Relaxed point defects in Mg2Ir (I4/mmm)

Each is one defect in a periodic cell, named by the atoms that it adds and removes. Nearby atoms may have rearranged, and its site needn't be the most stable one. Unless it was free, the lattice is the bulk crystal's, which may come from another functional.

One interstitial He atom (HeIr16Mg32), relaxed in r2SCAN with the lattice free:
49
Lattice="6.4267 6.447 0 6.4267 -6.447 0 0 0 -9.7131" pbc="T T T"
Mg 4.82 -4.828 -8.304
Mg 4.82 -1.597 -8.304
Mg 7.979 -4.877 -8.245
Mg 1.661 -1.549 -8.243
Mg 7.979 -1.549 -8.243
Mg 11.247 -1.485 -8.181
Mg 4.82 1.517 -8.197
Mg 8.088 1.57 -8.245
Mg 3.222 -3.212 -6.276
Mg 6.418 -3.212 -6.276
Mg 9.625 -3.212 -6.281
Mg 6.441 3.235 -6.281
Mg 6.429 -6.431 -6.244
Mg 3.214 0.01 -6.246
Mg 6.426 0.01 -6.246
Mg 9.638 0.016 -6.244
Ir 4.82 -4.808 -4.857
Ir 8.028 -4.811 -4.857
Ir 1.614 -1.612 -4.857
Ir 4.82 -1.614 -4.857
Ir 8.026 -1.612 -4.857
Ir 4.82 1.642 -4.857
Ir 8.039 1.636 -4.857
Ir 4.82 4.829 -4.857
Mg 6.429 -6.431 -3.469
Mg 3.214 0.01 -3.467
Mg 6.426 0.01 -3.467
Mg 9.638 0.016 -3.469
Mg 3.222 -3.212 -3.437
Mg 6.418 -3.212 -3.437
Mg 9.625 -3.212 -3.432
Mg 6.441 3.235 -3.432
Mg 7.979 -4.877 -1.468
Mg 1.661 -1.549 -1.47
Mg 7.979 -1.549 -1.47
Mg 11.247 -1.485 -1.532
Mg 4.82 1.517 -1.516
Mg 8.088 1.57 -1.468
Mg 4.82 -4.828 -1.409
Mg 4.82 -1.597 -1.409
Ir 6.442 -3.213 0
Ir 9.383 -3.212 0
Ir 9.63 -0.041 0
Ir 3.203 0.058 0
Ir 6.437 0.058 0
Ir 6.683 3.235 0
Ir 9.625 3.234 0
He 4.82 3.281 0
Ir 6.437 6.406 0
